Relaxed structures: Fm-3m ZrN(100) on P63/mmc Ti3Al(10-10)

10 cells of ZrN(100) on 4 of Ti3Al(10-10), with [001] along [0001]; the film is strained by +0.9% and +0.3% in the plane and +0.0% along its normal. The learned potential PET-MAD placed the film on the substrate, for up to three pairs of terminations. DFT then relaxed up to 6 Å on each side of the interface, with the rest of the substrate held and the rest of the film rigid, and the same atoms of each slab alone.

The interface (24 Al, 60 N, 72 Ti and 60 Zr atoms), relaxed in r2SCAN+rVV10:
216
Lattice="4.6238 0 0 0 22.9619 0 0 0 40.32" pbc="T T F"
Ti 3.464 1.369 6.804
Ti 3.464 4.375 6.801
Ti 3.464 7.109 6.804
Ti 3.464 10.115 6.801
Ti 3.464 12.85 6.804
Ti 3.464 15.856 6.801
Ti 3.464 18.59 6.804
Ti 3.464 21.596 6.801
Al 1.153 2.872 7.462
Al 1.153 8.613 7.462
Al 1.153 14.353 7.462
Al 1.153 20.093 7.462
Ti 1.155 0.001 7.586
Ti 1.155 5.742 7.586
Ti 1.155 11.482 7.586
Ti 1.155 17.223 7.586
Ti 3.466 2.871 9.103
Ti 3.466 8.611 9.103
Ti 3.466 14.352 9.103
Ti 3.466 20.092 9.103
Al 3.465 0.002 9.195
Al 3.465 5.742 9.195
Al 3.465 11.483 9.195
Al 3.465 17.223 9.195
Ti 1.155 1.414 9.96
Ti 1.153 4.33 9.96
Ti 1.155 7.154 9.96
Ti 1.153 10.07 9.96
Ti 1.155 12.895 9.96
Ti 1.153 15.811 9.96
Ti 1.155 18.635 9.96
Ti 1.153 21.551 9.96
Ti 3.468 1.405 11.658
Ti 3.468 4.335 11.658
Ti 3.468 7.146 11.658
Ti 3.468 10.076 11.658
Ti 3.468 12.886 11.658
Ti 3.468 15.816 11.658
Ti 3.468 18.627 11.658
Ti 3.468 21.557 11.658
Al 1.156 0 12.469
Ti 1.156 2.87 12.503
Al 1.156 5.74 12.469
Ti 1.156 8.611 12.503
Al 1.156 11.481 12.469
Ti 1.156 14.351 12.503
Al 1.156 17.221 12.469
Ti 1.156 20.092 12.503
Ti 3.468 0 14.092
Al 3.468 2.87 14.126
Ti 3.468 5.74 14.092
Al 3.468 8.611 14.126
Ti 3.468 11.481 14.092
Al 3.468 14.351 14.126
Ti 3.468 17.221 14.092
Al 3.468 20.092 14.126
Ti 1.156 1.465 14.937
Ti 1.156 4.276 14.937
Ti 1.156 7.205 14.937
Ti 1.156 10.016 14.937
Ti 1.156 12.946 14.937
Ti 1.156 15.756 14.937
Ti 1.156 18.686 14.937
Ti 1.156 21.497 14.937
Ti 3.468 4.326 16.648
Ti 3.468 7.154 16.647
Ti 3.468 13.015 16.632
Ti 3.468 15.764 16.645
Ti 3.468 18.677 16.645
Ti 3.468 21.427 16.632
Ti 3.468 1.453 16.715
Ti 3.468 10.027 16.715
Al 1.156 2.993 17.286
Al 1.156 8.488 17.286
Ti 1.156 11.626 17.333
Ti 1.156 17.221 17.279
Ti 1.156 22.815 17.333
Al 1.156 14.404 17.54
Al 1.156 20.037 17.54
Ti 1.156 5.74 17.741
Al 3.468 17.221 18.914
Ti 3.468 2.934 19.018
Ti 3.468 8.546 19.018
Ti 1.156 1.244 19.115
Ti 1.156 10.236 19.116
Al 3.468 11.666 19.065
Al 3.468 22.776 19.065
Al 3.468 5.74 19.63
Ti 1.156 16.111 19.75
Ti 1.156 18.331 19.75
Ti 1.156 3.799 19.943
Ti 1.156 7.681 19.943
Ti 3.468 14.564 19.852
Ti 3.468 19.878 19.852
Ti 1.156 12.837 19.963
Ti 1.156 21.605 19.963
Zr 3.468 17.221 21.716
N 1.156 17.221 21.808
Zr 1.156 1.236 21.889
Zr 3.468 3.467 21.939
Zr 3.468 8.013 21.939
Zr 1.156 10.244 21.89
Zr 3.468 12.48 21.961
Zr 1.156 14.848 22.05
N 3.468 14.843 22.016
Zr 1.156 19.594 22.05
N 3.468 19.599 22.016
Zr 3.468 21.962 21.961
N 1.156 3.506 22.052
Zr 1.156 5.74 22.062
N 1.156 7.974 22.052
N 1.156 12.57 22.055
N 1.156 21.872 22.055
N 3.468 1.222 22.219
N 3.468 5.74 22.207
N 3.468 10.257 22.219
Zr 3.468 14.932 24.221
Zr 1.156 17.221 24.248
N 3.468 17.221 24.209
Zr 3.468 19.509 24.221
N 1.156 1.162 24.256
Zr 3.468 1.171 24.345
Zr 1.156 3.445 24.296
N 3.468 3.457 24.281
N 1.156 5.74 24.294
Zr 1.156 8.035 24.297
N 3.468 8.023 24.281
N 1.156 10.318 24.256
Zr 3.468 10.309 24.345
Zr 1.156 12.598 24.276
N 3.468 12.616 24.277
N 1.156 14.915 24.302
N 1.156 19.527 24.302
Zr 1.156 21.844 24.276
N 3.468 21.826 24.277
Zr 3.468 5.74 24.362
Zr 1.156 1.147 26.597
N 3.468 1.147 26.597
N 1.156 3.444 26.597
Zr 3.468 3.444 26.597
Zr 1.156 5.74 26.597
N 3.468 5.74 26.597
N 1.156 8.036 26.597
Zr 3.468 8.036 26.597
Zr 1.156 10.332 26.597
N 3.468 10.332 26.597
N 1.156 12.628 26.597
Zr 3.468 12.628 26.597
Zr 1.156 14.925 26.597
N 3.468 14.925 26.597
N 1.156 17.221 26.597
Zr 3.468 17.221 26.597
Zr 1.156 19.517 26.597
N 3.468 19.517 26.597
N 1.156 21.813 26.597
Zr 3.468 21.813 26.597
N 1.156 1.147 28.888
Zr 3.468 1.147 28.888
Zr 1.156 3.444 28.888
N 3.468 3.444 28.888
N 1.156 5.74 28.888
Zr 3.468 5.74 28.888
Zr 1.156 8.036 28.888
N 3.468 8.036 28.888
N 1.156 10.332 28.888
Zr 3.468 10.332 28.888
Zr 1.156 12.628 28.888
N 3.468 12.628 28.888
N 1.156 14.925 28.888
Zr 3.468 14.925 28.888
Zr 1.156 17.221 28.888
N 3.468 17.221 28.888
N 1.156 19.517 28.888
Zr 3.468 19.517 28.888
Zr 1.156 21.813 28.888
N 3.468 21.813 28.888
Zr 1.155 1.147 31.16
N 3.469 1.146 31.193
N 1.157 3.442 31.193
Zr 3.467 3.443 31.16
Zr 1.155 5.739 31.16
N 3.469 5.738 31.193
N 1.157 8.034 31.193
Zr 3.467 8.035 31.16
Zr 1.155 10.331 31.16
N 3.469 10.331 31.193
N 1.157 12.627 31.193
Zr 3.467 12.627 31.16
Zr 1.155 14.924 31.16
N 3.469 14.923 31.193
N 1.157 17.219 31.193
Zr 3.467 17.22 31.16
Zr 1.155 19.516 31.16
N 3.469 19.515 31.193
N 1.157 21.812 31.193
Zr 3.467 21.812 31.16
Zr 3.468 1.147 33.339
Zr 1.156 3.443 33.339
Zr 3.468 5.739 33.339
Zr 1.156 8.036 33.339
Zr 3.468 10.332 33.339
Zr 1.156 12.628 33.339
Zr 3.468 14.924 33.339
Zr 1.156 17.22 33.339
Zr 3.468 19.516 33.339
Zr 1.156 21.813 33.339
N 1.157 1.147 33.535
N 3.469 3.443 33.535
N 1.157 5.739 33.535
N 3.469 8.035 33.535
N 1.157 10.332 33.535
N 3.469 12.628 33.535
N 1.157 14.924 33.535
N 3.469 17.22 33.535
N 1.157 19.516 33.535
N 3.469 21.812 33.535

The strained slab of Fm-3m ZrN(100) alone (60 N and 60 Zr atoms), relaxed in r2SCAN+rVV10:
120
Lattice="4.6238 0 0 0 22.9619 0 0 0 25.6" pbc="T T F"
N 3.47 1.149 7.053
N 1.158 3.445 7.053
N 3.47 5.741 7.053
N 1.158 8.037 7.053
N 3.47 10.334 7.053
N 1.158 12.63 7.053
N 3.47 14.926 7.053
N 1.158 17.222 7.053
N 3.47 19.518 7.053
N 1.158 21.814 7.053
Zr 1.158 1.149 7.216
Zr 3.47 3.445 7.216
Zr 1.158 5.741 7.216
Zr 3.47 8.037 7.216
Zr 1.158 10.334 7.216
Zr 3.47 12.63 7.216
Zr 1.158 14.926 7.216
Zr 3.47 17.222 7.216
Zr 1.158 19.518 7.216
Zr 3.47 21.814 7.216
N 1.158 1.149 9.354
Zr 3.47 1.149 9.412
Zr 1.158 3.445 9.412
N 3.47 3.445 9.354
N 1.158 5.741 9.354
Zr 3.47 5.741 9.412
Zr 1.158 8.037 9.412
N 3.47 8.037 9.354
N 1.158 10.334 9.354
Zr 3.47 10.334 9.412
Zr 1.158 12.63 9.412
N 3.47 12.63 9.354
N 1.158 14.926 9.354
Zr 3.47 14.926 9.412
Zr 1.158 17.222 9.412
N 3.47 17.222 9.354
N 1.158 19.518 9.354
Zr 3.47 19.518 9.412
Zr 1.158 21.815 9.412
N 3.47 21.814 9.354
Zr 1.158 1.149 11.655
N 3.47 1.149 11.655
N 1.158 3.445 11.655
Zr 3.47 3.445 11.655
Zr 1.158 5.741 11.655
N 3.47 5.741 11.655
N 1.158 8.037 11.655
Zr 3.47 8.037 11.655
Zr 1.158 10.334 11.655
N 3.47 10.334 11.655
N 1.158 12.63 11.655
Zr 3.47 12.63 11.655
Zr 1.158 14.926 11.655
N 3.47 14.926 11.655
N 1.158 17.222 11.655
Zr 3.47 17.222 11.655
Zr 1.158 19.518 11.655
N 3.47 19.518 11.655
N 1.158 21.815 11.655
Zr 3.47 21.815 11.655
N 1.158 1.149 13.946
Zr 3.47 1.149 13.946
Zr 1.158 3.445 13.946
N 3.47 3.445 13.946
N 1.158 5.741 13.946
Zr 3.47 5.741 13.946
Zr 1.158 8.037 13.946
N 3.47 8.037 13.946
N 1.158 10.334 13.946
Zr 3.47 10.334 13.946
Zr 1.158 12.63 13.946
N 3.47 12.63 13.946
N 1.158 14.926 13.946
Zr 3.47 14.926 13.946
Zr 1.158 17.222 13.946
N 3.47 17.222 13.946
N 1.158 19.518 13.946
Zr 3.47 19.518 13.946
Zr 1.158 21.815 13.946
N 3.47 21.815 13.946
Zr 1.157 1.148 16.218
Zr 3.469 3.444 16.218
Zr 1.157 5.74 16.218
Zr 3.469 8.036 16.218
Zr 1.157 10.333 16.218
Zr 3.469 12.629 16.218
Zr 1.157 14.925 16.218
Zr 3.469 17.221 16.218
Zr 1.157 19.517 16.218
Zr 3.469 21.814 16.218
N 3.47 1.147 16.251
N 1.158 3.443 16.251
N 3.47 5.74 16.251
N 1.158 8.036 16.251
N 3.47 10.332 16.251
N 1.158 12.628 16.251
N 3.47 14.924 16.251
N 1.158 17.221 16.251
N 3.47 19.517 16.251
N 1.158 21.813 16.251
Zr 3.47 1.148 18.397
Zr 1.158 3.445 18.397
Zr 3.47 5.741 18.397
Zr 1.158 8.037 18.397
Zr 3.47 10.333 18.397
Zr 1.158 12.629 18.397
Zr 3.47 14.925 18.397
Zr 1.158 17.222 18.397
Zr 3.47 19.518 18.397
Zr 1.158 21.814 18.397
N 1.159 1.148 18.594
N 3.471 3.444 18.594
N 1.159 5.741 18.594
N 3.471 8.037 18.594
N 1.159 10.333 18.594
N 3.471 12.629 18.594
N 1.159 14.925 18.594
N 3.471 17.221 18.594
N 1.159 19.518 18.594
N 3.471 21.814 18.594

The interface (24 Al, 60 N, 72 Ti and 60 Zr atoms), relaxed in r2SCAN+rVV10:
216
Lattice="4.6238 0 0 0 22.9619 0 0 0 40.32" pbc="T T F"
Ti 3.467 0.005 6.672
Al 3.466 2.874 6.711
Ti 3.467 5.745 6.672
Al 3.466 8.614 6.711
Ti 3.467 11.486 6.672
Al 3.466 14.355 6.711
Ti 3.467 17.226 6.672
Al 3.466 20.095 6.711
Ti 1.154 1.465 7.525
Ti 1.161 4.28 7.526
Ti 1.154 7.205 7.525
Ti 1.161 10.021 7.526
Ti 1.154 12.946 7.525
Ti 1.161 15.761 7.526
Ti 1.154 18.686 7.525
Ti 1.161 21.502 7.526
Ti 3.465 1.438 9.161
Ti 3.468 4.302 9.163
Ti 3.465 7.178 9.161
Ti 3.468 10.043 9.163
Ti 3.465 12.919 9.161
Ti 3.468 15.783 9.163
Ti 3.465 18.66 9.161
Ti 3.468 21.524 9.163
Ti 1.156 0.003 10.02
Al 1.152 2.872 9.994
Ti 1.156 5.743 10.02
Al 1.152 8.612 9.994
Ti 1.156 11.484 10.02
Al 1.152 14.353 9.994
Ti 1.156 17.224 10.02
Al 1.152 20.093 9.994
Al 3.468 0 11.639
Ti 3.468 2.87 11.605
Al 3.468 5.74 11.639
Ti 3.468 8.611 11.605
Al 3.468 11.481 11.639
Ti 3.468 14.351 11.605
Al 3.468 17.221 11.639
Ti 3.468 20.092 11.605
Ti 1.156 1.405 12.451
Ti 1.156 4.335 12.451
Ti 1.156 7.146 12.451
Ti 1.156 10.076 12.451
Ti 1.156 12.886 12.451
Ti 1.156 15.816 12.451
Ti 1.156 18.627 12.451
Ti 1.156 21.557 12.451
Ti 3.468 1.405 14.142
Ti 3.468 4.335 14.142
Ti 3.468 7.146 14.142
Ti 3.468 10.076 14.142
Ti 3.468 12.886 14.142
Ti 3.468 15.816 14.142
Ti 3.468 18.627 14.142
Ti 3.468 21.557 14.142
Al 1.156 0 14.954
Ti 1.156 2.87 14.988
Al 1.156 5.74 14.954
Ti 1.156 8.611 14.988
Al 1.156 11.481 14.954
Ti 1.156 14.351 14.988
Al 1.156 17.221 14.954
Ti 1.156 20.092 14.988
Ti 3.468 0.06 16.505
Ti 3.467 5.752 16.471
Al 3.468 8.562 16.622
Ti 3.468 11.41 16.642
Al 3.469 14.241 16.623
Al 3.467 2.913 16.686
Al 3.469 20.209 16.677
Ti 3.469 17.246 16.755
Ti 1.155 7.111 17.214
Ti 1.156 1.434 17.284
Ti 1.154 4.484 17.337
Ti 1.156 10.022 17.326
Ti 1.157 15.557 17.297
Ti 1.157 18.92 17.337
Ti 1.157 12.827 17.784
Ti 1.156 21.722 17.947
Ti 3.473 1.104 18.889
Ti 3.474 6.747 19.018
Ti 3.471 15.527 19.014
Ti 1.159 17.187 19.016
Ti 3.473 9.909 19.054
Ti 3.471 18.802 19.064
Al 1.165 2.981 19.386
Al 1.162 8.315 19.457
Ti 3.476 3.835 20.042
Ti 3.472 12.698 19.998
Ti 3.471 21.625 20.03
Ti 1.161 5.607 20.116
Ti 1.161 10.839 20.132
Al 1.159 14.654 20.128
Ti 1.16 0.581 20.155
Al 1.159 19.747 20.159
Zr 1.16 17.227 21.913
Zr 3.472 15.035 22.036
Zr 3.473 1.12 22.057
Zr 1.161 8.129 22.131
Zr 3.473 10.353 22.117
Zr 3.472 19.437 22.119
N 1.161 1.092 22.216
Zr 1.162 3.43 22.154
N 3.474 3.475 22.174
N 1.162 5.794 22.201
Zr 3.473 5.874 22.155
N 1.161 10.432 22.216
Zr 1.161 12.711 22.237
N 3.472 12.72 22.205
N 3.472 21.74 22.215
N 1.16 14.973 22.253
N 3.472 17.243 22.348
N 1.16 19.486 22.269
Zr 1.16 21.747 22.254
N 3.473 8.114 22.356
N 3.473 1.162 24.404
N 1.161 3.474 24.445
Zr 3.473 3.469 24.445
Zr 1.161 5.781 24.428
N 3.473 5.776 24.441
N 1.161 8.072 24.448
N 3.473 10.387 24.429
Zr 3.473 12.688 24.448
N 3.472 14.957 24.401
N 1.161 17.243 24.42
N 3.472 19.531 24.426
Zr 1.161 1.168 24.451
Zr 3.473 8.073 24.522
Zr 1.161 10.373 24.453
N 1.161 12.673 24.47
Zr 1.161 14.985 24.489
Zr 3.472 17.235 24.488
Zr 1.161 19.497 24.504
N 1.161 21.821 24.483
Zr 3.472 21.824 24.451
N 1.161 1.177 26.763
Zr 3.473 1.177 26.763
Zr 1.161 3.474 26.763
N 3.473 3.474 26.763
N 1.161 5.77 26.763
Zr 3.473 5.77 26.763
Zr 1.161 8.066 26.763
N 3.473 8.066 26.763
N 1.161 10.362 26.763
Zr 3.473 10.362 26.763
Zr 1.161 12.658 26.763
N 3.473 12.658 26.763
N 1.161 14.954 26.763
Zr 3.473 14.954 26.763
Zr 1.161 17.251 26.763
N 3.473 17.251 26.763
N 1.161 19.547 26.763
Zr 3.473 19.547 26.763
Zr 1.161 21.843 26.763
N 3.473 21.843 26.763
Zr 1.161 1.177 29.054
N 3.473 1.177 29.054
N 1.161 3.474 29.054
Zr 3.473 3.474 29.054
Zr 1.161 5.77 29.054
N 3.473 5.77 29.054
N 1.161 8.066 29.054
Zr 3.473 8.066 29.054
Zr 1.161 10.362 29.054
N 3.473 10.362 29.054
N 1.161 12.658 29.054
Zr 3.473 12.658 29.054
Zr 1.161 14.954 29.054
N 3.473 14.954 29.054
N 1.161 17.251 29.054
Zr 3.473 17.251 29.054
Zr 1.161 19.547 29.054
N 3.473 19.547 29.054
N 1.161 21.843 29.054
Zr 3.473 21.843 29.054
Zr 3.472 1.176 31.326
Zr 1.16 3.472 31.326
Zr 3.472 5.769 31.326
Zr 1.16 8.065 31.326
Zr 3.472 10.361 31.326
Zr 1.16 12.657 31.326
Zr 3.472 14.953 31.326
Zr 1.16 17.25 31.326
Zr 3.472 19.546 31.326
Zr 1.16 21.842 31.326
N 1.161 1.176 31.359
N 3.473 3.472 31.359
N 1.161 5.768 31.359
N 3.473 8.064 31.359
N 1.161 10.361 31.359
N 3.473 12.657 31.359
N 1.161 14.953 31.359
N 3.473 17.249 31.359
N 1.161 19.545 31.359
N 3.473 21.841 31.359
Zr 1.161 1.177 33.505
Zr 3.473 3.473 33.505
Zr 1.161 5.769 33.505
Zr 3.473 8.065 33.505
Zr 1.161 10.361 33.505
Zr 3.473 12.658 33.505
Zr 1.161 14.954 33.505
Zr 3.473 17.25 33.505
Zr 1.161 19.546 33.505
Zr 3.473 21.843 33.505
N 3.473 1.177 33.702
N 1.161 3.473 33.702
N 3.473 5.769 33.702
N 1.161 8.065 33.702
N 3.473 10.361 33.702
N 1.161 12.658 33.702
N 3.473 14.954 33.702
N 1.161 17.25 33.702
N 3.473 19.546 33.702
N 1.161 21.842 33.702
